Relaxed structures from a DFT study of these cases:
- a 2-atom Al cluster on bare β-Si3N4(0001)
- a single Al adatom on bare β-Si3N4(0001)
- a 3-atom Al cluster on bare β-Si3N4(0001)
- a 4-atom Al cluster on bare β-Si3N4(0001)
- a 5-atom Al cluster on bare β-Si3N4(0001)
- a 6-atom Al cluster on bare β-Si3N4(0001)

They can include metastable forms and reference structures, such as a clean host or a free molecule. Learned potentials proposed many of the starting structures, and made any amorphous part.

A slab (Al5H18N60Si45, net moment 1 μB), relaxed in PBEsol with the first 60 atoms held:
128
Lattice="13.1581 0 0 -6.5791 11.3953 0 0 0 25.8" pbc="T T F"
H 10.907 0.976 2
H 6.859 1.36 2
H 1.971 1.461 2
H 4.328 4.775 2
H 0.28 5.159 2
H 8.55 5.26 2
H -2.251 8.573 2
H 6.859 8.957 2
H 1.971 9.058 2
H 4.547 1.866 2.36
H -0.658 2.726 2.36
H 9.269 3.005 2.36
H -2.032 5.664 2.36
H 5.922 6.525 2.36
H 2.69 6.803 2.36
H 4.547 9.463 2.36
H -0.657 10.323 2.36
H -3.889 10.601 2.36
N 8.772 0 3.197
Si 10.487 0.212 3.197
Si 7.731 1.379 3.197
Si 1.52 2.207 3.197
N -0.204 2.392 3.197
N 4.609 2.426 3.197
N 8.752 2.779 3.197
N 2.193 3.798 3.197
Si 3.908 4.011 3.197
Si 1.152 5.177 3.197
Si 8.099 6.006 3.197
N -1.97 6.225 3.197
N 6.376 6.19 3.197
N 2.173 6.577 3.197
N -4.386 7.597 3.197
Si -2.672 7.809 3.197
Si 7.731 8.975 3.197
Si 1.52 9.804 3.197
N -0.204 9.989 3.197
N 4.609 10.023 3.197
N -4.406 10.375 3.197
N 4.386 0 4.649
N 10.985 1.02 4.649
N 1.97 1.372 4.649
N 6.782 1.406 4.649
Si 5.059 1.591 4.649
Si -1.152 2.42 4.649
Si 9.251 3.586 4.649
N -2.193 3.798 4.649
N 4.406 4.818 4.649
N 0.203 5.205 4.649
N 8.549 5.171 4.649
Si -1.52 5.39 4.649
Si 5.427 6.218 4.649
Si 2.672 7.384 4.649
N 4.386 7.597 4.649
N -2.173 8.617 4.649
N 1.97 8.969 4.649
N 6.782 9.003 4.649
Si 5.059 9.188 4.649
Si -1.152 10.017 4.649
Si -3.908 11.183 4.649
Si 10.472 0.223 6.079
Si 7.732 1.393 6.085
Si 1.48 2.192 6.089
N -0.251 2.36 6.132
N 4.666 2.424 6.118
N 8.735 2.817 6.125
N 2.19 3.782 6.133
Si 3.911 3.975 6.069
Si 1.151 5.18 6.113
Si 8.09 6.006 6.085
N -1.959 6.209 6.124
N 6.35 6.159 6.114
N 2.201 6.581 6.111
N 8.768 7.588 6.126
Si -2.658 7.802 6.11
Si 7.767 9.004 6.088
Si 1.493 9.782 6.133
N -0.222 9.98 6.105
N 4.6 10.03 6.073
N -4.412 10.417 6.113
N 2.189 11.388 6.148
N 4.331 4.826 7.547
N -2.255 8.671 7.527
N 6.808 8.983 7.517
Si 5.12 9.238 7.497
N 4.361 0.025 7.609
N 10.932 0.979 7.586
N 6.802 1.278 7.55
N 2.005 1.417 7.555
N 0.228 5.155 7.561
N 8.514 5.218 7.604
Si -1.507 5.4 7.634
Si 5.405 6.174 7.582
Si 2.648 7.371 7.605
N 1.952 8.963 7.602
Si -1.189 10.045 7.571
Si 5.078 1.592 7.65
Si -1.179 2.414 7.673
Si 9.214 3.585 7.676
N 10.935 3.812 7.651
N 4.416 7.625 7.719
Si -3.934 11.172 7.664
Si 7.979 1.352 8.782
Si 1.328 2.33 8.819
Si 3.81 3.742 8.775
Si 7.923 6.277 8.793
Si 3.828 11.307 8.811
N -1.867 6.364 9.036
N 2.255 6.509 9.025
Si 7.711 9.111 9.046
N 4.669 9.905 9.017
N -0.253 10.004 9.008
N -0.263 2.373 9.084
N 4.68 2.418 9.062
N 8.75 2.744 9.057
Si 1.107 5.196 9.108
N 6.281 6.362 9.059
Si -2.654 7.925 9.074
N -4.436 10.41 9.072
Si 1.414 9.617 9.189
N 2.181 3.752 9.294
N -4.409 7.65 9.275
N 2.195 11.303 9.305
Al 5.164 7.973 9.786
Al -0.487 6.51 10.293
Al 2.681 7.582 10.533
Al -1.147 9.269 10.471
Al 0.783 8.491 11.867

A slab (Al5H18N60Si45, net moment 1 μB), relaxed in rev-vdW-DF2 with the first 60 atoms held:
128
Lattice="13.1581 0 0 -6.5791 11.3953 0 0 0 25.8" pbc="T T F"
H 10.907 0.976 2
H 6.859 1.36 2
H 1.971 1.461 2
H 4.328 4.775 2
H 0.28 5.159 2
H 8.55 5.26 2
H -2.251 8.573 2
H 6.859 8.957 2
H 1.971 9.058 2
H 4.547 1.866 2.36
H -0.658 2.726 2.36
H 9.269 3.005 2.36
H -2.032 5.664 2.36
H 5.922 6.525 2.36
H 2.69 6.803 2.36
H 4.547 9.463 2.36
H -0.657 10.323 2.36
H -3.889 10.601 2.36
N 8.772 0 3.197
Si 10.487 0.212 3.197
Si 7.731 1.379 3.197
Si 1.52 2.207 3.197
N -0.204 2.392 3.197
N 4.609 2.426 3.197
N 8.752 2.779 3.197
N 2.193 3.798 3.197
Si 3.908 4.011 3.197
Si 1.152 5.177 3.197
Si 8.099 6.006 3.197
N -1.97 6.225 3.197
N 6.376 6.19 3.197
N 2.173 6.577 3.197
N -4.386 7.597 3.197
Si -2.672 7.809 3.197
Si 7.731 8.975 3.197
Si 1.52 9.804 3.197
N -0.204 9.989 3.197
N 4.609 10.023 3.197
N -4.406 10.375 3.197
N 4.386 0 4.649
N 10.985 1.02 4.649
N 1.97 1.372 4.649
N 6.782 1.406 4.649
Si 5.059 1.591 4.649
Si -1.152 2.42 4.649
Si 9.251 3.586 4.649
N -2.193 3.798 4.649
N 4.406 4.818 4.649
N 0.203 5.205 4.649
N 8.549 5.171 4.649
Si -1.52 5.39 4.649
Si 5.427 6.218 4.649
Si 2.672 7.384 4.649
N 4.386 7.597 4.649
N -2.173 8.617 4.649
N 1.97 8.969 4.649
N 6.782 9.003 4.649
Si 5.059 9.188 4.649
Si -1.152 10.017 4.649
Si -3.908 11.183 4.649
Si 10.482 0.215 6.084
Si 7.737 1.395 6.088
Si 1.485 2.19 6.097
N -0.248 2.364 6.137
N 4.664 2.421 6.125
N 8.742 2.816 6.131
N 2.193 3.785 6.139
Si 3.918 3.979 6.08
Si 1.154 5.182 6.112
Si 8.083 6.011 6.085
N -1.954 6.212 6.13
N 6.347 6.155 6.121
N 2.186 6.588 6.115
N 8.761 7.594 6.128
Si -2.667 7.802 6.111
Si 7.749 9.013 6.115
Si 1.496 9.783 6.137
N -0.219 9.985 6.105
N 4.599 10.024 6.085
N -4.409 10.418 6.122
N 2.193 11.388 6.156
N -2.235 8.649 7.537
Si 5.111 9.216 7.522
N 4.36 0.017 7.615
N 10.931 0.984 7.595
N 6.809 1.289 7.561
N 2.008 1.417 7.567
N 4.339 4.821 7.568
N 0.244 5.176 7.578
N 8.531 5.227 7.597
Si -1.499 5.403 7.633
Si 5.404 6.191 7.603
Si 2.656 7.382 7.601
N 1.932 8.966 7.623
N 6.806 9.001 7.551
Si -1.194 10.037 7.559
Si 5.08 1.583 7.655
Si -1.174 2.41 7.68
Si 9.219 3.602 7.677
N 10.947 3.815 7.657
N 4.398 7.617 7.652
Si -3.945 11.159 7.69
Si 7.962 1.398 8.814
Si 3.845 3.744 8.811
Si 7.95 6.269 8.811
Si 3.832 11.327 8.839
Si 1.342 2.305 8.855
N 4.607 9.893 9.035
N -0.271 10.002 9.015
N -0.254 2.395 9.099
N 4.682 2.395 9.085
N 8.756 2.78 9.078
Si 1.157 5.203 9.098
N -1.859 6.35 9.064
N 6.304 6.355 9.068
N 2.292 6.524 9.054
Si -2.66 7.92 9.088
N -4.45 10.418 9.103
Si 7.657 9.121 9.167
Si 1.413 9.667 9.195
N 2.199 3.751 9.311
N -4.386 7.643 9.286
N 2.183 11.342 9.315
Al 5.509 8.092 9.979
Al -0.547 6.311 10.354
Al 3.006 7.484 10.521
Al -1.221 9.364 10.478
Al 0.881 8.406 11.573

A slab (Al6H18N60Si45), relaxed in r2SCAN+rVV10 with the first 60 atoms held:
129
Lattice="13.1581 0 0 -6.5791 11.3953 0 0 0 25.8" pbc="T T F"
H 10.907 0.976 2
H 6.859 1.36 2
H 1.971 1.461 2
H 4.328 4.775 2
H 0.28 5.159 2
H 8.55 5.26 2
H -2.251 8.573 2
H 6.859 8.957 2
H 1.971 9.058 2
H 4.547 1.866 2.36
H -0.658 2.726 2.36
H 9.269 3.005 2.36
H -2.032 5.664 2.36
H 5.922 6.525 2.36
H 2.69 6.803 2.36
H 4.547 9.463 2.36
H -0.657 10.323 2.36
H -3.889 10.601 2.36
N 8.772 0 3.197
Si 10.487 0.212 3.197
Si 7.731 1.379 3.197
Si 1.52 2.207 3.197
N -0.204 2.392 3.197
N 4.609 2.426 3.197
N 8.752 2.779 3.197
N 2.193 3.798 3.197
Si 3.908 4.011 3.197
Si 1.152 5.177 3.197
Si 8.099 6.006 3.197
N -1.97 6.225 3.197
N 6.376 6.19 3.197
N 2.173 6.577 3.197
N -4.386 7.597 3.197
Si -2.672 7.809 3.197
Si 7.731 8.975 3.197
Si 1.52 9.804 3.197
N -0.204 9.989 3.197
N 4.609 10.023 3.197
N -4.406 10.375 3.197
N 4.386 0 4.649
N 10.985 1.02 4.649
N 1.97 1.372 4.649
N 6.782 1.406 4.649
Si 5.059 1.591 4.649
Si -1.152 2.42 4.649
Si 9.251 3.586 4.649
N -2.193 3.798 4.649
N 4.406 4.818 4.649
N 0.203 5.205 4.649
N 8.549 5.171 4.649
Si -1.52 5.39 4.649
Si 5.427 6.218 4.649
Si 2.672 7.384 4.649
N 4.386 7.597 4.649
N -2.173 8.617 4.649
N 1.97 8.969 4.649
N 6.782 9.003 4.649
Si 5.059 9.188 4.649
Si -1.152 10.017 4.649
Si -3.908 11.183 4.649
N 8.764 -0.001 6.119
Si 10.494 0.193 6.086
Si 7.751 1.402 6.098
Si 1.509 2.204 6.11
N -0.218 2.416 6.102
N 4.613 2.435 6.074
N 8.77 2.807 6.1
N 2.182 3.81 6.134
Si 3.896 4.01 6.07
Si 1.139 5.205 6.09
Si 8.063 6.028 6.059
N -1.945 6.184 6.138
N 6.336 6.167 6.114
N 2.147 6.62 6.119
N -4.386 7.603 6.119
Si -2.65 7.784 6.128
Si 7.744 8.998 6.106
Si 1.511 9.808 6.063
N -0.21 9.97 6.087
N 4.611 10.005 6.104
N -4.374 10.392 6.111
N 10.939 1.055 7.481
N 2.015 1.391 7.543
N 6.846 1.507 7.542
Si 5.133 1.637 7.514
N 8.564 5.23 7.512
N 4.453 0.026 7.621
Si -1.134 2.387 7.578
Si 9.154 3.616 7.577
N 4.353 4.771 7.567
N 0.197 5.107 7.571
N 4.375 7.589 7.616
N -2.175 8.6 7.579
N 2.002 9.036 7.557
N 6.806 9.023 7.553
Si 5.065 9.176 7.59
Si -1.146 9.973 7.561
Si -3.864 11.205 7.575
Si -1.535 5.455 7.715
Si 5.406 6.188 7.652
Si 2.653 7.399 7.652
N 10.927 3.785 7.868
Si 1.444 10.124 8.722
Si 3.856 3.722 8.809
Si 1.402 5.191 8.778
Si 7.917 6.218 8.757
Si 10.537 0.305 9.016
N -0.176 2.268 8.983
N 4.636 2.303 9.017
N 6.334 6.129 9.038
N 2.171 6.576 9.029
N 4.646 10.103 8.982
N -0.176 10.219 8.954
N -4.293 10.391 9.042
Si 1.513 2.052 9.11
N 8.74 2.896 9.077
N -2.05 6.225 9.099
Si 7.7 9.057 9.077
N 8.812 0.112 9.206
Si 7.653 1.524 9.164
N 8.717 7.623 9.203
Si -2.644 7.808 9.152
N 2.208 3.746 9.26
Al 5.507 0.44 9.93
Al 10.376 3.414 9.863
Al 5.936 10.287 10.261
Al 12.042 1.584 10.476
Al -2.818 9.967 10.484
Al 1.852 0.156 10.709

A slab (Al6H18N60Si45), relaxed in r2SCAN+rVV10 with the first 60 atoms held:
129
Lattice="13.1581 0 0 -6.5791 11.3953 0 0 0 25.8" pbc="T T F"
H 10.907 0.976 2
H 6.859 1.36 2
H 1.971 1.461 2
H 4.328 4.775 2
H 0.28 5.159 2
H 8.55 5.26 2
H -2.251 8.573 2
H 6.859 8.957 2
H 1.971 9.058 2
H 4.547 1.866 2.36
H -0.658 2.726 2.36
H 9.269 3.005 2.36
H -2.032 5.664 2.36
H 5.922 6.525 2.36
H 2.69 6.803 2.36
H 4.547 9.463 2.36
H -0.657 10.323 2.36
H -3.889 10.601 2.36
N 8.772 0 3.197
Si 10.487 0.212 3.197
Si 7.731 1.379 3.197
Si 1.52 2.207 3.197
N -0.204 2.392 3.197
N 4.609 2.426 3.197
N 8.752 2.779 3.197
N 2.193 3.798 3.197
Si 3.908 4.011 3.197
Si 1.152 5.177 3.197
Si 8.099 6.006 3.197
N -1.97 6.225 3.197
N 6.376 6.19 3.197
N 2.173 6.577 3.197
N -4.386 7.597 3.197
Si -2.672 7.809 3.197
Si 7.731 8.975 3.197
Si 1.52 9.804 3.197
N -0.204 9.989 3.197
N 4.609 10.023 3.197
N -4.406 10.375 3.197
N 4.386 0 4.649
N 10.985 1.02 4.649
N 1.97 1.372 4.649
N 6.782 1.406 4.649
Si 5.059 1.591 4.649
Si -1.152 2.42 4.649
Si 9.251 3.586 4.649
N -2.193 3.798 4.649
N 4.406 4.818 4.649
N 0.203 5.205 4.649
N 8.549 5.171 4.649
Si -1.52 5.39 4.649
Si 5.427 6.218 4.649
Si 2.672 7.384 4.649
N 4.386 7.597 4.649
N -2.173 8.617 4.649
N 1.97 8.969 4.649
N 6.782 9.003 4.649
Si 5.059 9.188 4.649
Si -1.152 10.017 4.649
Si -3.908 11.183 4.649
Si 10.475 0.213 6.069
Si 7.736 1.399 6.081
Si 1.471 2.217 6.066
N -0.25 2.369 6.122
N 4.644 2.393 6.127
N 8.73 2.823 6.12
N 2.199 3.789 6.121
Si 3.921 3.976 6.072
Si 1.159 5.192 6.105
Si 8.086 6.005 6.077
N -1.952 6.207 6.12
N 6.355 6.159 6.106
N 2.206 6.579 6.097
N 8.768 7.587 6.111
Si -2.658 7.79 6.104
Si 7.753 8.984 6.095
Si 1.496 9.787 6.128
N -0.229 10.007 6.103
N 4.613 10.035 6.067
N -4.407 10.4 6.09
N 2.187 11.393 6.133
N 6.795 1.289 7.55
N 1.98 1.423 7.525
N 4.378 4.805 7.549
N 0.248 5.169 7.549
N -2.24 8.654 7.513
N 6.836 9.051 7.529
Si 5.132 9.228 7.495
N 10.922 0.985 7.565
N 10.944 3.814 7.64
N 8.537 5.236 7.589
Si -1.484 5.397 7.628
Si 5.418 6.2 7.589
Si 2.689 7.383 7.573
N 4.431 7.629 7.611
N 1.966 8.96 7.573
Si -1.161 9.993 7.58
Si -4.002 11.19 7.569
Si 5.085 1.59 7.657
Si -1.192 2.408 7.658
Si 9.22 3.606 7.666
N -2.255 11.388 7.795
Si 7.983 1.36 8.779
Si 1.319 2.351 8.802
Si 3.814 3.764 8.779
Si 7.963 6.309 8.773
Si 3.834 11.317 8.796
N 8.732 2.757 9.025
N -1.831 6.353 9.027
N 6.328 6.392 9.03
N 2.336 6.507 8.989
N 4.661 9.926 8.983
N -0.213 9.963 8.979
N -4.466 10.461 9.045
N -0.263 2.348 9.053
N 4.617 2.394 9.057
Si 1.143 5.252 9.089
Si -2.602 7.906 9.076
N 2.18 3.767 9.247
N -4.361 7.678 9.222
Si 7.621 9.085 9.16
Si 1.446 9.606 9.172
N 2.202 11.316 9.267
Al 5.387 8.118 9.95
Al -2.96 11.049 9.999
Al -0.471 6.53 10.299
Al 2.846 7.566 10.498
Al -1.104 9.367 10.552
Al 0.906 8.481 11.784

A slab (Al6H18N60Si45), relaxed in PBEsol with the first 60 atoms held:
129
Lattice="13.1581 0 0 -6.5791 11.3953 0 0 0 25.8" pbc="T T F"
H 10.907 0.976 2
H 6.859 1.36 2
H 1.971 1.461 2
H 4.328 4.775 2
H 0.28 5.159 2
H 8.55 5.26 2
H -2.251 8.573 2
H 6.859 8.957 2
H 1.971 9.058 2
H 4.547 1.866 2.36
H -0.658 2.726 2.36
H 9.269 3.005 2.36
H -2.032 5.664 2.36
H 5.922 6.525 2.36
H 2.69 6.803 2.36
H 4.547 9.463 2.36
H -0.657 10.323 2.36
H -3.889 10.601 2.36
N 8.772 0 3.197
Si 10.487 0.212 3.197
Si 7.731 1.379 3.197
Si 1.52 2.207 3.197
N -0.204 2.392 3.197
N 4.609 2.426 3.197
N 8.752 2.779 3.197
N 2.193 3.798 3.197
Si 3.908 4.011 3.197
Si 1.152 5.177 3.197
Si 8.099 6.006 3.197
N -1.97 6.225 3.197
N 6.376 6.19 3.197
N 2.173 6.577 3.197
N -4.386 7.597 3.197
Si -2.672 7.809 3.197
Si 7.731 8.975 3.197
Si 1.52 9.804 3.197
N -0.204 9.989 3.197
N 4.609 10.023 3.197
N -4.406 10.375 3.197
N 4.386 0 4.649
N 10.985 1.02 4.649
N 1.97 1.372 4.649
N 6.782 1.406 4.649
Si 5.059 1.591 4.649
Si -1.152 2.42 4.649
Si 9.251 3.586 4.649
N -2.193 3.798 4.649
N 4.406 4.818 4.649
N 0.203 5.205 4.649
N 8.549 5.171 4.649
Si -1.52 5.39 4.649
Si 5.427 6.218 4.649
Si 2.672 7.384 4.649
N 4.386 7.597 4.649
N -2.173 8.617 4.649
N 1.97 8.969 4.649
N 6.782 9.003 4.649
Si 5.059 9.188 4.649
Si -1.152 10.017 4.649
Si -3.908 11.183 4.649
Si 10.494 0.198 6.094
Si 7.747 1.399 6.105
Si 1.513 2.202 6.119
N -0.216 2.418 6.107
N 4.611 2.438 6.078
N 8.771 2.803 6.103
Si 3.895 4.017 6.079
Si 1.134 5.206 6.099
Si 8.065 6.026 6.065
N -1.947 6.185 6.143
N 6.336 6.168 6.121
N 2.147 6.621 6.126
N -4.386 7.603 6.13
Si -2.651 7.787 6.133
Si 7.738 8.996 6.116
Si 1.514 9.802 6.073
N -0.21 9.968 6.095
N 4.612 10.007 6.111
N -4.371 10.389 6.116
N 2.184 11.392 6.134
N 2.181 3.813 6.154
N 10.932 1.067 7.491
Si 5.128 1.642 7.525
N 8.57 5.223 7.518
N 4.457 0.024 7.643
N 2.022 1.388 7.555
N 6.845 1.514 7.557
Si -1.129 2.393 7.592
Si 9.157 3.604 7.589
N 4.359 4.777 7.578
N 0.187 5.101 7.579
N 4.376 7.592 7.63
N -2.171 8.593 7.594
N 2.008 9.033 7.571
N 6.803 9.021 7.57
Si 5.059 9.185 7.607
Si -1.139 9.969 7.579
Si -3.862 11.196 7.587
Si -1.546 5.455 7.723
Si 5.416 6.197 7.664
Si 2.653 7.391 7.664
N 10.928 3.786 7.874
Si 1.446 10.141 8.726
Si 3.848 3.727 8.82
Si 1.403 5.183 8.783
Si 7.927 6.215 8.768
Si 10.535 0.329 9.036
N -0.171 2.273 9.003
N 4.636 2.303 9.04
N 4.646 10.119 9.004
N -0.18 10.217 8.985
Si 1.523 2.038 9.131
N 8.744 2.902 9.104
N 6.337 6.141 9.064
N -2.068 6.202 9.128
N 2.181 6.568 9.053
Si 7.694 9.053 9.099
N -4.289 10.386 9.061
N 8.806 0.127 9.242
Si 7.642 1.534 9.186
N 8.723 7.624 9.237
Si -2.642 7.803 9.167
N 2.204 3.739 9.291
Al 5.482 0.459 9.927
Al 10.392 3.452 9.881
Al 5.951 10.319 10.277
Al 12.041 1.601 10.504
Al -2.8 9.959 10.477
Al 1.86 0.147 10.74

A slab (Al6H18N60Si45), relaxed in rev-vdW-DF2 with the first 60 atoms held:
129
Lattice="13.1581 0 0 -6.5791 11.3953 0 0 0 25.8" pbc="T T F"
H 10.907 0.976 2
H 6.859 1.36 2
H 1.971 1.461 2
H 4.328 4.775 2
H 0.28 5.159 2
H 8.55 5.26 2
H -2.251 8.573 2
H 6.859 8.957 2
H 1.971 9.058 2
H 4.547 1.866 2.36
H -0.658 2.726 2.36
H 9.269 3.005 2.36
H -2.032 5.664 2.36
H 5.922 6.525 2.36
H 2.69 6.803 2.36
H 4.547 9.463 2.36
H -0.657 10.323 2.36
H -3.889 10.601 2.36
N 8.772 0 3.197
Si 10.487 0.212 3.197
Si 7.731 1.379 3.197
Si 1.52 2.207 3.197
N -0.204 2.392 3.197
N 4.609 2.426 3.197
N 8.752 2.779 3.197
N 2.193 3.798 3.197
Si 3.908 4.011 3.197
Si 1.152 5.177 3.197
Si 8.099 6.006 3.197
N -1.97 6.225 3.197
N 6.376 6.19 3.197
N 2.173 6.577 3.197
N -4.386 7.597 3.197
Si -2.672 7.809 3.197
Si 7.731 8.975 3.197
Si 1.52 9.804 3.197
N -0.204 9.989 3.197
N 4.609 10.023 3.197
N -4.406 10.375 3.197
N 4.386 0 4.649
N 10.985 1.02 4.649
N 1.97 1.372 4.649
N 6.782 1.406 4.649
Si 5.059 1.591 4.649
Si -1.152 2.42 4.649
Si 9.251 3.586 4.649
N -2.193 3.798 4.649
N 4.406 4.818 4.649
N 0.203 5.205 4.649
N 8.549 5.171 4.649
Si -1.52 5.39 4.649
Si 5.427 6.218 4.649
Si 2.672 7.384 4.649
N 4.386 7.597 4.649
N -2.173 8.617 4.649
N 1.97 8.969 4.649
N 6.782 9.003 4.649
Si 5.059 9.188 4.649
Si -1.152 10.017 4.649
Si -3.908 11.183 4.649
N 8.764 -0.001 6.131
Si 10.496 0.2 6.099
Si 7.746 1.401 6.112
Si 1.512 2.199 6.126
N -0.219 2.413 6.115
N 4.614 2.433 6.087
N 8.771 2.804 6.108
N 2.183 3.809 6.147
Si 3.899 4.014 6.084
Si 1.137 5.204 6.103
Si 8.065 6.025 6.072
N -1.944 6.185 6.147
N 6.334 6.169 6.127
N 2.147 6.622 6.132
N -4.386 7.603 6.132
Si -2.65 7.788 6.14
Si 7.738 8.997 6.121
Si 1.513 9.805 6.077
N -0.213 9.967 6.101
N 4.615 10.007 6.118
N -4.374 10.391 6.123
N 10.93 1.063 7.505
Si 5.128 1.637 7.539
N 8.568 5.225 7.529
N 4.45 0.021 7.644
N 2.013 1.39 7.572
N 6.848 1.513 7.571
Si -1.129 2.389 7.605
Si 9.16 3.606 7.596
N 4.354 4.776 7.588
N 0.196 5.114 7.591
N 4.375 7.595 7.64
N -2.17 8.585 7.609
N 2.002 9.037 7.579
N 6.809 9.018 7.582
Si 5.065 9.188 7.619
Si -1.142 9.968 7.589
Si -3.87 11.195 7.602
Si -1.537 5.454 7.729
Si 5.411 6.192 7.674
Si 2.65 7.398 7.674
N 10.931 3.788 7.878
Si 1.391 5.195 8.82
Si 7.922 6.197 8.797
Si 1.441 10.12 8.762
Si 3.86 3.739 8.853
N -0.181 2.267 9.029
N 4.658 10.119 9.026
N -0.186 10.212 9.002
Si 10.532 0.324 9.054
N 4.63 2.302 9.056
N 8.751 2.91 9.118
N 6.328 6.132 9.082
N -2.055 6.192 9.146
N 2.175 6.583 9.072
Si 7.694 9.046 9.119
N -4.29 10.384 9.085
N 8.803 0.118 9.248
Si 7.649 1.542 9.206
Si 1.517 2.043 9.154
N 8.725 7.61 9.25
Si -2.634 7.796 9.191
N 2.207 3.75 9.312
Al 10.383 3.515 9.922
Al 5.503 0.469 9.995
Al 5.94 10.272 10.338
Al 12.007 1.601 10.527
Al -2.786 9.955 10.523
Al 1.872 0.161 10.778

A slab (Al6H18N60Si45), relaxed in PBEsol with the first 60 atoms held:
129
Lattice="13.1581 0 0 -6.5791 11.3953 0 0 0 25.8" pbc="T T F"
H 10.907 0.976 2
H 6.859 1.36 2
H 1.971 1.461 2
H 4.328 4.775 2
H 0.28 5.159 2
H 8.55 5.26 2
H -2.251 8.573 2
H 6.859 8.957 2
H 1.971 9.058 2
H 4.547 1.866 2.36
H -0.658 2.726 2.36
H 9.269 3.005 2.36
H -2.032 5.664 2.36
H 5.922 6.525 2.36
H 2.69 6.803 2.36
H 4.547 9.463 2.36
H -0.657 10.323 2.36
H -3.889 10.601 2.36
N 8.772 0 3.197
Si 10.487 0.212 3.197
Si 7.731 1.379 3.197
Si 1.52 2.207 3.197
N -0.204 2.392 3.197
N 4.609 2.426 3.197
N 8.752 2.779 3.197
N 2.193 3.798 3.197
Si 3.908 4.011 3.197
Si 1.152 5.177 3.197
Si 8.099 6.006 3.197
N -1.97 6.225 3.197
N 6.376 6.19 3.197
N 2.173 6.577 3.197
N -4.386 7.597 3.197
Si -2.672 7.809 3.197
Si 7.731 8.975 3.197
Si 1.52 9.804 3.197
N -0.204 9.989 3.197
N 4.609 10.023 3.197
N -4.406 10.375 3.197
N 4.386 0 4.649
N 10.985 1.02 4.649
N 1.97 1.372 4.649
N 6.782 1.406 4.649
Si 5.059 1.591 4.649
Si -1.152 2.42 4.649
Si 9.251 3.586 4.649
N -2.193 3.798 4.649
N 4.406 4.818 4.649
N 0.203 5.205 4.649
N 8.549 5.171 4.649
Si -1.52 5.39 4.649
Si 5.427 6.218 4.649
Si 2.672 7.384 4.649
N 4.386 7.597 4.649
N -2.173 8.617 4.649
N 1.97 8.969 4.649
N 6.782 9.003 4.649
Si 5.059 9.188 4.649
Si -1.152 10.017 4.649
Si -3.908 11.183 4.649
Si 10.476 0.219 6.079
Si 7.733 1.399 6.088
Si 1.473 2.217 6.073
N -0.251 2.37 6.128
N 4.642 2.394 6.132
N 8.73 2.824 6.127
N 2.2 3.791 6.135
Si 3.921 3.98 6.08
Si 1.154 5.19 6.115
Si 8.091 6 6.086
N -1.951 6.209 6.127
N 6.357 6.158 6.113
N 2.208 6.576 6.104
N 8.768 7.585 6.123
Si -2.657 7.794 6.112
Si 7.748 8.979 6.102
Si 1.501 9.783 6.138
N -0.226 10.009 6.107
N 4.612 10.036 6.074
N -4.407 10.395 6.091
N 2.186 11.394 6.149
N 1.981 1.416 7.528
N -2.245 8.667 7.522
N 6.84 9.059 7.547
Si 5.13 9.234 7.51
N 10.924 0.992 7.576
N 6.785 1.289 7.556
N 4.39 4.797 7.565
N 0.243 5.162 7.564
N 8.542 5.233 7.602
Si -1.49 5.407 7.645
Si 5.428 6.199 7.604
Si 2.69 7.372 7.588
N 4.435 7.628 7.632
N 1.967 8.954 7.588
Si -1.154 9.999 7.589
Si -4.009 11.177 7.575
Si 5.075 1.593 7.661
Si -1.184 2.415 7.671
Si 9.219 3.597 7.679
N 10.943 3.818 7.656
N -2.258 11.389 7.81
Si 7.983 1.348 8.786
Si 1.323 2.332 8.824
Si 3.801 3.756 8.793
Si 7.972 6.328 8.777
Si 3.827 11.319 8.807
N 8.738 2.749 9.049
N -1.824 6.372 9.047
N 2.342 6.487 9.007
N 4.657 9.922 9.01
N -0.209 9.979 8.996
N -0.268 2.353 9.082
N 4.588 2.363 9.089
Si 1.129 5.238 9.113
N 6.331 6.395 9.056
Si -2.597 7.931 9.099
N -4.456 10.476 9.074
Si 7.619 9.099 9.187
Si 1.45 9.592 9.197
N 2.172 3.759 9.284
N -4.357 7.696 9.253
N 2.197 11.306 9.3
Al 5.383 8.11 9.952
Al -2.908 11.136 9.964
Al -0.446 6.58 10.306
Al 2.849 7.56 10.511
Al -1.117 9.398 10.574
Al 0.917 8.509 11.792
